Relaxed structures from a DFT study of COH adsorbed on Si-terminated tetragonal WSi2(112)

They can include metastable forms and reference structures, such as a clean host or a free molecule. Learned potentials proposed many of the starting structures, and made any amorphous part.

A slab (CHOSi60W24), relaxed in rev-vdW-DF2 with the first 48 atoms held:
87
Lattice="12.8777 0 0 -3.2607 9.6582 0 0 0 25" pbc="T T F"
Si 3.079 3.092 6
Si 9.518 3.092 6
Si -0.154 6.311 6
Si 6.285 6.311 6
Si 3.051 9.531 6
Si 9.49 9.531 6
Si 5.51 2.3 6.67
Si 11.949 2.3 6.67
Si 2.276 5.519 6.67
Si 8.715 5.519 6.67
Si -0.957 8.739 6.67
Si 5.482 8.739 6.67
W 1.479 1.485 7.322
W 7.918 1.485 7.322
W 4.685 4.705 7.322
W 11.124 4.705 7.322
W 1.451 7.924 7.322
W 7.89 7.924 7.322
Si 3.887 0.671 7.973
Si 10.326 0.671 7.973
Si 0.654 3.89 7.973
Si 7.093 3.89 7.973
Si 3.86 7.109 7.973
Si 10.299 7.109 7.973
Si 3.085 3.098 8.643
Si 9.524 3.098 8.643
Si -0.148 6.317 8.643
Si 6.29 6.317 8.643
Si 3.057 9.537 8.643
Si 9.496 9.537 8.643
W 5.493 2.283 9.294
W 11.932 2.283 9.294
W 2.26 5.503 9.294
W 8.699 5.503 9.294
W -0.973 8.722 9.294
W 5.465 8.722 9.294
Si 1.462 1.468 9.946
Si 7.901 1.468 9.946
Si 4.668 4.688 9.946
Si 11.107 4.688 9.946
Si 1.435 7.907 9.946
Si 7.874 7.907 9.946
Si 3.893 0.676 10.616
Si 10.332 0.676 10.616
Si 0.66 3.896 10.616
Si 7.099 3.896 10.616
Si 3.866 7.115 10.616
Si 10.304 7.115 10.616
W 3.082 3.086 11.287
W 9.515 3.094 11.272
W -0.14 6.314 11.32
W 6.28 6.305 11.267
W 3.045 9.53 11.276
W 9.483 9.53 11.266
Si 5.509 2.286 11.882
Si 11.933 2.295 11.877
Si 2.266 5.509 11.941
Si 8.711 5.51 11.883
Si -0.966 8.741 11.888
Si 5.476 8.741 11.877
Si 1.444 1.489 12.717
Si 4.695 4.684 12.66
Si 1.471 7.943 12.704
Si 7.892 1.462 12.77
Si 11.077 4.684 12.756
Si 7.84 7.899 12.755
W 3.908 0.707 13.188
W 10.354 0.693 13.176
W 0.68 3.904 13.203
W 7.118 3.923 13.185
W 3.901 7.136 13.173
W 10.304 7.154 13.179
Si 3.059 3.088 13.923
Si 9.485 3.102 13.889
Si 6.231 6.295 13.887
Si -0.283 6.422 13.876
Si 3.033 9.518 13.896
Si 9.442 9.543 13.868
Si 5.536 2.365 14.388
Si 11.898 2.376 14.381
Si 8.616 5.724 14.404
Si 5.484 8.825 14.389
Si -1.116 9.011 14.408
Si 2.561 5.441 14.49
C 0.757 5.354 14.992
H -0.531 4.776 16.326
O 0.401 5.066 16.305

A slab (CHOSi60W24), relaxed in rev-vdW-DF2 with the first 48 atoms held:
87
Lattice="12.8777 0 0 -3.2607 9.6582 0 0 0 25" pbc="T T F"
Si 3.079 3.092 6
Si 9.518 3.092 6
Si -0.154 6.311 6
Si 6.285 6.311 6
Si 3.051 9.531 6
Si 9.49 9.531 6
Si 5.51 2.3 6.67
Si 11.949 2.3 6.67
Si 2.276 5.519 6.67
Si 8.715 5.519 6.67
Si -0.957 8.739 6.67
Si 5.482 8.739 6.67
W 1.479 1.485 7.322
W 7.918 1.485 7.322
W 4.685 4.705 7.322
W 11.124 4.705 7.322
W 1.451 7.924 7.322
W 7.89 7.924 7.322
Si 3.887 0.671 7.973
Si 10.326 0.671 7.973
Si 0.654 3.89 7.973
Si 7.093 3.89 7.973
Si 3.86 7.109 7.973
Si 10.299 7.109 7.973
Si 3.085 3.098 8.643
Si 9.524 3.098 8.643
Si -0.148 6.317 8.643
Si 6.29 6.317 8.643
Si 3.057 9.537 8.643
Si 9.496 9.537 8.643
W 5.493 2.283 9.294
W 11.932 2.283 9.294
W 2.26 5.503 9.294
W 8.699 5.503 9.294
W -0.973 8.722 9.294
W 5.465 8.722 9.294
Si 1.462 1.468 9.946
Si 7.901 1.468 9.946
Si 4.668 4.688 9.946
Si 11.107 4.688 9.946
Si 1.435 7.907 9.946
Si 7.874 7.907 9.946
Si 3.893 0.676 10.616
Si 10.332 0.676 10.616
Si 0.66 3.896 10.616
Si 7.099 3.896 10.616
Si 3.866 7.115 10.616
Si 10.304 7.115 10.616
W 3.094 3.092 11.32
W 9.512 3.086 11.268
W -0.161 6.311 11.267
W 6.279 6.309 11.276
W 3.054 9.525 11.286
W 9.487 9.533 11.274
Si 5.502 2.291 11.943
Si 11.942 2.292 11.882
Si 2.269 5.521 11.889
Si 8.708 5.522 11.879
Si -0.968 8.729 11.868
Si 5.48 8.726 11.883
Si 7.927 1.464 12.661
Si 4.701 4.719 12.711
Si 1.419 7.927 12.721
Si 1.431 1.468 12.754
Si 11.075 4.681 12.752
Si 7.865 7.901 12.766
W 3.916 0.687 13.209
W 10.35 0.704 13.186
W 0.66 3.933 13.177
W 7.132 3.916 13.176
W 3.882 7.145 13.186
W 10.326 7.133 13.177
Si 9.465 3.075 13.887
Si 2.952 3.197 13.884
Si -0.205 6.324 13.872
Si 6.271 6.297 13.893
Si 3.037 9.52 13.922
Si 9.45 9.544 13.891
Si 11.853 2.506 14.402
Si 8.728 5.594 14.39
Si 2.115 5.791 14.409
Si 5.528 8.782 14.393
Si -1.029 8.857 14.357
Si 5.801 2.207 14.502
C 3.983 2.087 14.983
O 3.475 1.731 16.244
H 3.988 2.197 16.929

A slab (CHOSi60W24), relaxed in rev-vdW-DF2 with the first 48 atoms held:
87
Lattice="12.8777 0 0 -3.2607 9.6582 0 0 0 25" pbc="T T F"
Si 3.079 3.092 6
Si 9.518 3.092 6
Si -0.154 6.311 6
Si 6.285 6.311 6
Si 3.051 9.531 6
Si 9.49 9.531 6
Si 5.51 2.3 6.67
Si 11.949 2.3 6.67
Si 2.276 5.519 6.67
Si 8.715 5.519 6.67
Si -0.957 8.739 6.67
Si 5.482 8.739 6.67
W 1.479 1.485 7.322
W 7.918 1.485 7.322
W 4.685 4.705 7.322
W 11.124 4.705 7.322
W 1.451 7.924 7.322
W 7.89 7.924 7.322
Si 3.887 0.671 7.973
Si 10.326 0.671 7.973
Si 0.654 3.89 7.973
Si 7.093 3.89 7.973
Si 3.86 7.109 7.973
Si 10.299 7.109 7.973
Si 3.085 3.098 8.643
Si 9.524 3.098 8.643
Si -0.148 6.317 8.643
Si 6.29 6.317 8.643
Si 3.057 9.537 8.643
Si 9.496 9.537 8.643
W 5.493 2.283 9.294
W 11.932 2.283 9.294
W 2.26 5.503 9.294
W 8.699 5.503 9.294
W -0.973 8.722 9.294
W 5.465 8.722 9.294
Si 1.462 1.468 9.946
Si 7.901 1.468 9.946
Si 4.668 4.688 9.946
Si 11.107 4.688 9.946
Si 1.435 7.907 9.946
Si 7.874 7.907 9.946
Si 3.893 0.676 10.616
Si 10.332 0.676 10.616
Si 0.66 3.896 10.616
Si 7.099 3.896 10.616
Si 3.866 7.115 10.616
Si 10.304 7.115 10.616
W 3.082 3.086 11.287
W 9.514 3.094 11.274
W -0.139 6.314 11.328
W 6.279 6.305 11.267
W 3.045 9.529 11.277
W 9.483 9.53 11.267
Si 5.508 2.287 11.883
Si 11.937 2.292 11.869
Si 2.268 5.51 11.94
Si 8.71 5.511 11.881
Si -0.966 8.742 11.888
Si 5.476 8.741 11.878
Si 1.444 1.487 12.719
Si 4.695 4.685 12.661
Si 1.469 7.942 12.707
Si 7.892 1.462 12.767
Si 11.076 4.685 12.754
Si 7.84 7.902 12.754
W 3.909 0.707 13.188
W 10.353 0.695 13.177
W 0.681 3.903 13.198
W 7.119 3.923 13.186
W 3.902 7.137 13.173
W 10.302 7.154 13.177
Si 3.058 3.087 13.921
Si 9.478 3.106 13.891
Si 6.232 6.297 13.886
Si -0.296 6.42 13.888
Si 3.034 9.517 13.895
Si 9.439 9.547 13.871
Si 5.544 2.359 14.39
Si 11.873 2.42 14.361
Si 8.618 5.725 14.4
Si 5.484 8.826 14.389
Si -1.12 9.011 14.407
Si 2.551 5.436 14.482
C 0.74 5.366 14.996
O 0.248 5.086 16.271
H 0.973 4.735 16.82

A slab (CHOSi60W24), relaxed in rev-vdW-DF2 with the first 48 atoms held:
87
Lattice="12.8777 0 0 -3.2607 9.6582 0 0 0 25" pbc="T T F"
Si 3.079 3.092 6
Si 9.518 3.092 6
Si -0.154 6.311 6
Si 6.285 6.311 6
Si 3.051 9.531 6
Si 9.49 9.531 6
Si 5.51 2.3 6.67
Si 11.949 2.3 6.67
Si 2.276 5.519 6.67
Si 8.715 5.519 6.67
Si -0.957 8.739 6.67
Si 5.482 8.739 6.67
W 1.479 1.485 7.322
W 7.918 1.485 7.322
W 4.685 4.705 7.322
W 11.124 4.705 7.322
W 1.451 7.924 7.322
W 7.89 7.924 7.322
Si 3.887 0.671 7.973
Si 10.326 0.671 7.973
Si 0.654 3.89 7.973
Si 7.093 3.89 7.973
Si 3.86 7.109 7.973
Si 10.299 7.109 7.973
Si 3.085 3.098 8.643
Si 9.524 3.098 8.643
Si -0.148 6.317 8.643
Si 6.29 6.317 8.643
Si 3.057 9.537 8.643
Si 9.496 9.537 8.643
W 5.493 2.283 9.294
W 11.932 2.283 9.294
W 2.26 5.503 9.294
W 8.699 5.503 9.294
W -0.973 8.722 9.294
W 5.465 8.722 9.294
Si 1.462 1.468 9.946
Si 7.901 1.468 9.946
Si 4.668 4.688 9.946
Si 11.107 4.688 9.946
Si 1.435 7.907 9.946
Si 7.874 7.907 9.946
Si 3.893 0.676 10.616
Si 10.332 0.676 10.616
Si 0.66 3.896 10.616
Si 7.099 3.896 10.616
Si 3.866 7.115 10.616
Si 10.304 7.115 10.616
W 3.074 3.085 11.267
W 9.533 3.095 11.32
W -0.16 6.31 11.276
W 6.277 6.311 11.267
W 3.048 9.533 11.272
W 9.493 9.525 11.287
Si 5.505 2.291 11.883
Si 11.939 2.289 11.942
Si 2.27 5.522 11.877
Si 8.706 5.522 11.888
Si -0.957 8.725 11.882
Si 5.466 8.734 11.876
Si 1.49 1.464 12.66
Si 11.143 4.723 12.705
Si 7.856 7.928 12.716
Si 7.872 1.465 12.756
Si 4.635 4.679 12.754
Si 1.426 7.901 12.771
W 3.912 0.703 13.185
W 10.351 0.684 13.203
W 0.695 3.916 13.174
W 7.098 3.934 13.179
W 3.886 7.132 13.176
W 10.32 7.146 13.187
Si 3.028 3.074 13.886
Si 9.391 3.204 13.874
Si -0.17 6.296 13.896
Si 6.237 6.323 13.867
Si 3.021 9.541 13.889
Si 9.471 9.526 13.922
Si 5.416 2.496 14.405
Si 2.286 5.595 14.389
Si 8.559 5.789 14.409
Si -0.924 8.796 14.389
Si 5.439 8.807 14.379
Si -0.646 2.219 14.492
C 10.428 2.136 14.993
H 9.135 1.56 16.323
O 10.067 1.85 16.305
